Relaxed structures from a DFT study of a free-standing (101) film of 4 cation layers cut from anatase (I41/amd) TiO2; 2×1 cell, with 5 H2O taken up on each face per 39 Å² cell

They can include metastable forms, forms that only their symmetry keeps from distorting, and reference structures, such as a clean host or a free molecule. Many lattices were held, and may come from another functional. Learned potentials proposed many of the starting structures, and made any amorphous part.

A film (20 H, 42 O and 16 Ti atoms), relaxed in r2SCAN+rVV10:
78
Lattice="7.5494 0 0 1.8873 5.1251 0 0 0 34.9" pbc="T T F"
H 8.746 4.584 7.008
O 8.233 4.099 7.658
H 1.325 3.513 8.148
H 6.376 3.315 8.217
O 5.745 3.106 8.922
H 7.772 5.073 9.008
O 1.934 2.492 9.277
H 4.584 4.488 9.31
H 2.068 0.862 9.409
H 5.454 1.342 9.59
H 6.304 3.14 9.735
O 3.866 5.039 9.693
O 5.503 0.39 9.801
H 2.737 2.75 9.799
H 1.203 2.629 9.937
O 7.505 2.993 10.996
O 3.819 2.908 11.075
Ti 3.765 4.622 11.804
Ti 7.544 4.683 11.819
O 1.888 5.115 11.771
O 5.652 5.086 11.905
O 1.871 1.469 12.394
O 5.67 1.453 12.491
Ti 7.548 1.843 12.542
Ti 3.758 1.818 12.578
O 3.729 3.692 13.399
O 7.589 3.688 13.368
O 3.748 1.492 14.533
O 7.572 1.493 14.501
Ti 3.774 3.297 15.313
Ti 7.551 3.292 15.298
O 1.885 3.678 15.439
O 5.663 3.684 15.395
O 1.887 0.033 16.002
O 5.66 0.043 15.961
Ti 3.775 0.415 16.098
Ti 7.547 0.416 16.089
O 3.792 2.232 16.885
O 7.532 2.239 16.868
O 3.792 0.052 18.031
O 7.531 0.059 18.014
Ti 3.777 1.874 18.811
Ti 7.548 1.876 18.801
O 5.663 2.248 18.94
O 1.887 2.257 18.897
O 3.777 3.737 19.46
O 7.548 3.732 19.504
Ti 1.889 4.118 19.586
Ti 5.66 4.124 19.601
O 3.751 0.798 20.399
O 7.575 0.798 20.366
O 1.933 3.724 21.501
O 5.62 3.728 21.532
Ti 7.565 0.473 22.321
Ti 3.775 0.448 22.358
O 5.652 0.838 22.409
O 1.903 0.822 22.506
O 7.558 2.33 22.994
O 3.772 2.301 23.129
Ti 5.667 2.733 23.08
Ti 1.895 2.794 23.096
O 1.841 4.508 23.825
O 5.705 4.422 23.904
H 4.458 4.786 24.962
O 5.821 1.899 25.098
H 2.924 4.665 25.101
O 1.795 2.376 25.206
H 6.907 4.275 25.165
H 5.87 0.947 25.309
H 1.706 1.428 25.49
H 1.078 2.927 25.59
O 3.727 4.923 25.623
H 5.44 2.342 25.891
O 7.467 4.309 25.978
H 6.836 4.1 26.683
H 4.337 3.903 26.751
O 4.98 3.317 27.24
H 4.469 2.833 27.892

A film (20 H, 42 O and 16 Ti atoms), relaxed in r2SCAN+rVV10:
78
Lattice="7.5494 0 0 1.8873 5.1251 0 0 0 33.8" pbc="T T F"
H 5 4.605 6.98
O 4.49 4.122 7.634
H 5.135 3.538 8.124
H 2.64 3.343 8.191
O 2.007 3.134 8.894
H 4.034 5.099 8.983
O 5.747 2.521 9.252
H 8.395 4.518 9.282
H 5.88 0.893 9.382
H 1.719 1.37 9.564
H 2.564 3.171 9.709
O 7.678 5.07 9.666
O 1.768 0.419 9.776
H 6.551 2.78 9.774
H 5.016 2.659 9.913
O 7.633 2.938 11.045
O 3.77 3.024 10.97
O 3.816 0.02 11.745
Ti 3.81 4.713 11.795
Ti 7.58 4.652 11.775
O 1.916 5.115 11.878
O 5.684 1.499 12.368
O 1.935 1.484 12.46
Ti 7.572 1.847 12.548
Ti 3.812 1.874 12.515
O 3.853 3.717 13.344
O 7.541 3.722 13.368
O 3.827 1.52 14.476
O 7.567 1.523 14.501
Ti 3.814 3.319 15.277
Ti 7.581 3.328 15.279
O 1.925 3.711 15.37
O 5.695 3.707 15.41
O 1.924 0.069 15.947
O 5.696 0.065 15.957
Ti 3.81 0.448 16.063
Ti 7.585 0.44 16.065
O 3.804 2.261 16.844
O 7.589 2.265 16.853
O 3.819 0.084 18.001
O 7.574 0.08 17.985
Ti 3.81 1.895 18.785
Ti 7.582 1.909 18.769
O 1.923 2.282 18.876
O 5.696 2.277 18.901
O 3.813 3.764 19.429
O 7.581 3.758 19.476
Ti 1.926 4.143 19.551
Ti 5.692 4.152 19.576
O 7.606 0.82 20.335
O 3.788 0.828 20.368
O 1.972 3.744 21.467
O 5.647 3.759 21.507
Ti 3.81 0.468 22.338
Ti 7.597 0.502 22.279
O 5.684 0.868 22.368
O 1.936 0.855 22.464
O 7.589 2.354 22.958
O 3.806 2.322 23.138
Ti 1.93 2.82 23.054
Ti 5.702 2.758 23.066
O 1.882 4.532 23.788
O 5.738 4.456 23.88
H 2.956 4.707 25.04
H 4.491 4.816 24.983
O 5.892 1.951 25.059
H 6.081 1.002 25.182
O 1.753 2.365 25.175
H 6.9 4.318 25.189
H 1.621 1.402 25.421
H 8.592 2.939 25.548
O 3.733 4.967 25.604
H 5.182 2.166 25.742
O 7.564 4.358 25.918
H 3.253 2.259 26.394
H 3.998 3.524 26.649
H 7.048 4.322 26.73
O 4.072 2.562 26.82

A film (20 H, 42 O and 16 Ti atoms), relaxed in r2SCAN+rVV10:
78
Lattice="7.5494 0 0 1.8873 5.1251 0 0 0 32.8" pbc="T T F"
O 5.418 4.905 6.997
H 2.441 3.146 7.093
H 5.493 3.942 7.168
H 4.349 0.084 7.424
O 1.924 3.108 7.905
H 2.421 0.174 8.077
O 5.757 2.498 8.214
H 8.447 4.525 8.273
H 5.981 0.938 8.4
H 1.521 1.336 8.64
H 2.589 3.147 8.634
O 7.738 5.099 8.647
O 1.712 0.388 8.762
H 4.999 2.65 8.835
H 6.533 2.758 8.777
O 3.753 3.005 9.94
O 7.609 2.93 10.032
O 3.799 0.014 10.683
Ti 7.563 4.642 10.766
Ti 3.79 4.703 10.755
O 1.903 5.106 10.862
O 5.668 1.481 11.357
O 1.92 1.469 11.452
Ti 7.557 1.835 11.539
Ti 3.794 1.869 11.482
O 3.845 3.701 12.314
O 7.521 3.716 12.354
O 3.815 1.505 13.453
O 7.549 1.513 13.484
Ti 3.803 3.303 14.246
Ti 7.567 3.316 14.269
O 1.912 3.699 14.345
O 5.68 3.692 14.392
O 1.91 0.056 14.92
O 5.682 0.051 14.941
Ti 3.794 0.438 15.038
Ti 7.573 0.424 15.046
O 3.789 2.247 15.82
O 7.58 2.251 15.835
O 3.803 0.068 16.979
O 7.562 0.064 16.964
Ti 3.797 1.878 17.76
Ti 7.568 1.892 17.752
O 1.91 2.265 17.858
O 5.683 2.26 17.878
O 3.8 3.748 18.409
O 7.568 3.742 18.454
Ti 1.914 4.125 18.53
Ti 5.678 4.137 18.553
O 3.778 0.811 19.346
O 7.593 0.803 19.316
O 1.959 3.726 20.446
O 5.635 3.741 20.486
Ti 3.798 0.45 21.315
Ti 7.584 0.484 21.26
O 5.673 0.849 21.347
O 1.924 0.837 21.441
O 7.577 2.336 21.939
Ti 5.69 2.74 22.045
Ti 1.919 2.801 22.034
O 3.794 2.304 22.116
O 1.872 4.514 22.768
O 5.725 4.439 22.859
O 5.879 1.934 24.039
H 2.945 4.689 24.022
H 4.479 4.798 23.964
H 6.068 0.985 24.162
O 1.742 2.347 24.154
H 6.889 4.301 24.163
H 1.61 1.384 24.401
H 8.581 2.922 24.526
O 3.722 4.949 24.585
H 5.17 2.149 24.722
O 7.553 4.34 24.892
H 3.241 2.242 25.375
H 3.986 3.506 25.633
H 7.037 4.304 25.704
O 4.06 2.543 25.803

A film (20 H, 42 O and 16 Ti atoms), relaxed in r2SCAN+rVV10:
78
Lattice="7.5494 0 0 1.8873 5.1251 0 0 0 33.5" pbc="T T F"
H 9.241 5.095 7.021
O 1.79 4.467 7.743
H 2.613 2.789 7.835
H 5.528 2.838 8.056
O 3.214 2.104 8.177
O 6.315 2.319 8.261
H 8.544 4.631 8.329
H 5.932 1.489 8.653
H 3.115 4.945 8.686
H 2.418 0.88 8.833
H 6.494 5.019 9.025
H 3.487 2.455 9.067
O 2.027 0.041 9.228
O 5.505 0.057 9.338
H 7.113 2.672 9.636
O 7.547 2.841 10.521
O 3.819 2.858 10.589
Ti 7.597 4.689 11.23
O 1.906 5.071 11.226
Ti 3.823 4.579 11.274
O 5.663 5.047 11.368
O 1.896 1.378 12.014
O 5.684 1.352 12.036
Ti 3.759 1.768 12.103
Ti 7.573 1.742 12.151
O 7.606 3.595 12.832
O 3.745 3.654 12.893
O 7.569 1.438 14.037
O 3.788 1.468 14.055
Ti 3.788 3.29 14.792
Ti 7.571 3.284 14.764
O 1.902 3.657 14.937
O 5.681 3.674 14.889
O 1.906 0.01 15.519
O 5.678 0.006 15.488
Ti 3.795 0.387 15.621
Ti 7.564 0.383 15.664
O 3.806 2.228 16.391
O 7.551 2.226 16.373
O 7.557 0.056 17.548
O 3.805 0.058 17.552
Ti 3.785 1.913 18.28
Ti 7.572 1.884 18.3
O 1.904 2.269 18.421
O 5.681 2.277 18.439
O 3.794 3.746 19.007
O 7.567 3.738 19.026
Ti 5.688 4.121 19.124
Ti 1.902 4.122 19.18
O 3.787 0.838 19.895
O 7.567 0.818 19.885
O 1.921 3.762 21.057
O 5.671 3.794 21.074
Ti 7.582 0.459 21.845
Ti 3.73 0.557 21.774
O 1.899 0.88 21.911
O 5.68 0.89 21.91
O 7.568 2.363 22.547
O 3.797 2.316 22.641
Ti 5.708 2.701 22.576
Ti 1.903 2.813 22.764
O 1.932 4.527 23.402
O 5.643 4.526 23.401
H 5.417 4.766 24.326
H 1.438 1.16 24.631
O 1.785 2.061 24.587
O 5.848 2.088 24.593
H 6.543 2.658 24.998
H 7.94 4.532 24.974
H 5.03 2.198 25.176
H 8.385 3.153 25.441
H 3.017 2.414 25.558
O 7.721 3.862 25.642
O 3.817 2.449 26.155
O 5.249 4.845 26.155
H 6.142 4.465 26.266
H 3.987 3.374 26.4
H 3.445 0.633 26.479

A film (20 H, 42 O and 16 Ti atoms), relaxed in r2SCAN+rVV10:
78
Lattice="7.5494 0 0 1.8873 5.1251 0 0 0 34.2" pbc="T T F"
H 9.236 5.081 6.978
O 1.782 4.454 7.702
H 2.605 2.777 7.797
H 5.519 2.831 8.023
O 3.204 2.092 8.141
O 6.307 2.31 8.222
H 8.534 4.618 8.284
H 5.924 1.479 8.61
H 3.108 4.932 8.648
H 2.408 0.869 8.795
H 3.477 2.443 9.03
H 6.482 5.014 8.984
O 2.019 0.029 9.19
O 5.494 0.046 9.296
H 7.105 2.659 9.6
O 7.538 2.829 10.485
O 3.813 2.846 10.55
Ti 3.817 4.565 11.238
Ti 7.587 4.68 11.185
O 1.898 5.061 11.186
O 5.656 5.036 11.331
O 5.677 1.34 11.996
O 1.888 1.367 11.977
Ti 7.566 1.724 12.114
Ti 3.751 1.759 12.067
O 7.603 3.585 12.793
O 3.735 3.645 12.855
O 7.56 1.431 14.002
O 3.785 1.463 14.015
Ti 7.563 3.285 14.707
Ti 3.786 3.278 14.762
O 5.677 3.668 14.847
O 1.895 3.652 14.902
O 1.899 0.004 15.479
O 7.561 5.124 15.451
Ti 3.788 0.385 15.588
Ti 7.559 0.365 15.633
O 7.552 2.223 16.332
O 3.798 2.225 16.351
O 3.792 0.055 17.502
O 7.556 0.06 17.527
Ti 7.563 1.914 18.222
Ti 3.787 1.898 18.263
O 1.899 2.292 18.386
O 5.677 2.273 18.393
O 3.784 3.739 18.993
O 7.566 3.751 18.981
Ti 5.674 4.132 19.093
Ti 1.901 4.112 19.164
O 3.755 0.825 19.839
O 7.6 0.85 19.848
O 5.688 3.777 20.999
O 1.884 3.826 21.084
Ti 7.538 0.585 21.723
Ti 3.815 0.538 21.787
O 5.675 0.939 21.812
O 1.902 0.965 21.922
O 3.803 2.381 22.562
Ti 5.662 2.857 22.613
O 7.541 2.34 22.665
Ti 1.895 2.741 22.724
O 5.723 4.559 23.303
O 1.882 4.62 23.36
H 1.865 5.05 24.25
O 5.511 2.126 24.645
O 1.981 2.335 24.621
H 4.741 1.606 24.944
H 5.577 4.979 24.864
H 6.283 1.703 25.094
H 2.43 2.988 25.193
H 2.855 1.054 25.292
H 0.821 1.499 25.337
O 7.615 0.907 25.624
O 3.464 0.376 25.677
H 0.404 0.274 26.28
H 4.202 4.385 26.276
O 3.38 3.894 26.545
H 3.651 3.269 27.222

A film (20 H, 42 O and 16 Ti atoms), relaxed in r2SCAN+rVV10:
78
Lattice="7.5494 0 0 1.8873 5.1251 0 0 0 33" pbc="T T F"
H 4.126 1.664 6.978
H 5.47 4.049 7.054
H 3.316 2.955 7.194
O 4.21 2.576 7.301
O 5.639 4.974 7.301
O 1.737 3.561 7.831
H 6.438 5.008 7.901
H 8.618 4.265 8.034
H 2.54 0.093 8.286
H 1.522 2.888 8.497
H 2.915 4.752 8.464
H 6.13 1.129 8.838
O 1.722 0.198 8.87
O 5.777 0.23 8.88
H 4.041 2.649 9.14
O 3.812 2.887 10.064
O 7.519 2.887 10.062
Ti 7.55 4.599 10.705
O 5.656 5.098 10.828
Ti 3.742 4.716 10.885
O 1.886 5.051 10.916
O 1.885 1.399 11.553
O 5.667 1.409 11.559
Ti 7.534 1.834 11.623
Ti 3.838 1.729 11.69
O 3.781 3.621 12.391
O 7.533 3.652 12.408
O 3.772 1.453 13.573
O 7.552 1.474 13.578
Ti 3.76 3.302 14.331
Ti 7.552 3.287 14.295
O 1.885 3.675 14.441
O 5.656 3.672 14.456
O 1.884 0.013 15.033
O 5.658 0.024 15.037
Ti 3.781 0.374 15.18
Ti 7.538 0.413 15.169
O 3.767 2.233 15.912
O 7.545 2.236 15.919
O 3.774 0.065 17.086
O 7.545 0.062 17.078
Ti 3.76 1.923 17.818
Ti 7.552 1.884 17.829
O 1.882 2.274 17.962
O 5.657 2.284 17.964
O 3.772 3.75 18.542
O 7.543 3.748 18.556
Ti 1.876 4.136 18.702
Ti 5.668 4.12 18.667
O 3.768 0.845 19.425
O 7.538 0.824 19.419
O 1.895 3.771 20.59
O 5.647 3.802 20.607
Ti 3.703 0.569 21.307
Ti 7.557 0.464 21.375
O 1.874 0.889 21.439
O 5.655 0.899 21.445
O 7.542 2.373 22.082
Ti 5.685 2.707 22.113
O 3.772 2.325 22.169
Ti 1.877 2.825 22.293
O 1.908 4.536 22.935
O 5.615 4.536 22.934
H 5.386 4.776 23.857
O 1.764 2.069 24.118
O 5.819 2.101 24.128
H 1.413 1.17 24.161
H 6.514 2.673 24.533
H 7.906 4.536 24.501
H 5.002 2.207 24.713
H 8.359 3.158 24.964
H 2.992 2.418 25.098
O 7.691 3.863 25.167
O 3.79 2.451 25.699
O 5.218 4.849 25.699
H 6.112 4.471 25.806
H 3.96 3.376 25.945
H 3.415 0.637 26.022
